Relaxed structures: Ge/Si0.8125Ge0.1875 on Si0.3125Ge0.6875(001)

Each layer is strained to the substrate's lattice, and an alloy is one quasirandom cell.

A superlattice of the two layers (Ge57Si39), relaxed in r2SCAN:
96
Lattice="7.8941 0 0 0 7.8941 0 0 0 33.2606" pbc="T T T"
Ge 0.011 3.95 0.703
Ge 3.936 3.95 0.697
Ge 0 7.89 0.703
Ge 3.947 7.89 0.697
Ge 5.919 0 2.132
Ge 5.919 3.946 2.124
Ge 1.975 3.952 2.143
Ge 1.975 7.888 2.134
Ge 1.974 1.972 3.559
Ge 5.92 1.975 3.557
Ge 1.974 5.922 3.567
Ge 5.92 5.919 3.557
Ge 0 1.973 4.986
Ge 3.947 1.973 4.987
Ge 3.949 5.92 4.99
Ge 7.892 5.92 4.988
Ge 3.949 0 6.416
Ge 7.893 0 6.415
Ge -0.001 3.946 6.415
Ge 3.948 3.946 6.416
Ge 1.973 0 7.842
Ge 5.921 0 7.844
Ge 1.973 3.947 7.842
Ge 5.921 3.947 7.844
Ge 1.973 1.974 9.271
Ge 5.921 1.973 9.271
Ge 1.973 5.92 9.271
Ge 5.921 5.921 9.271
Ge 0 1.974 10.699
Ge 3.948 1.974 10.699
Ge 0 5.921 10.699
Ge 3.947 5.921 10.699
Ge 0.001 0.001 12.127
Ge 3.946 0.001 12.127
Ge 3.949 3.947 12.127
Ge 7.892 3.947 12.127
Ge 1.974 3.945 13.55
Ge 1.974 0.002 13.558
Ge 5.921 0.001 13.553
Ge 5.921 3.947 13.561
Ge 1.975 1.979 14.986
Ge 5.92 1.968 14.987
Ge 1.975 5.915 14.976
Ge 5.92 5.926 14.985
Ge 0 1.974 16.42
Ge 3.947 1.974 16.42
Ge 0.006 5.921 16.413
Ge 3.941 5.921 16.413
Si 3.966 3.952 17.786
Si 7.875 3.952 17.787
Si 0.03 7.891 17.787
Si 3.918 7.891 17.786
Si 1.976 -0.001 19.145
Ge 1.975 3.947 19.145
Si 5.918 3.971 19.119
Ge 5.919 7.87 19.118
Si 1.975 1.949 20.504
Ge 5.92 2 20.503
Si 1.975 5.944 20.501
Si 5.92 5.897 20.492
Si 0.026 1.973 21.847
Si 3.952 5.92 21.827
Si 7.89 5.92 21.818
Si 3.922 1.973 21.857
Si 0.004 3.954 23.156
Si 3.944 3.954 23.172
Si 3.951 7.886 23.172
Si 7.89 7.886 23.156
Si 5.93 -0.001 24.499
Si 5.93 3.947 24.499
Si 1.966 3.976 24.483
Si 1.965 7.866 24.483
Ge 1.947 1.978 25.829
Si 5.947 1.97 25.829
Si 1.947 5.917 25.827
Si 5.946 5.924 25.827
Ge 3.975 1.974 27.212
Si 7.868 1.974 27.208
Si 0.002 5.921 27.18
Ge 3.943 5.921 27.182
Si 7.868 3.955 28.521
Si 0.022 7.887 28.522
Si 3.971 3.957 28.565
Si 3.923 7.886 28.565
Ge 1.964 3.947 29.898
Si 5.928 3.979 29.886
Si 1.964 7.893 29.898
Ge 5.928 7.862 29.885
Si 1.967 1.949 31.256
Ge 5.926 2 31.258
Si 1.967 5.944 31.255
Si 5.926 5.896 31.266
Si 0.026 1.973 32.604
Si 3.921 1.973 32.594
Si 0.003 5.92 32.585
Si 3.944 5.92 32.575
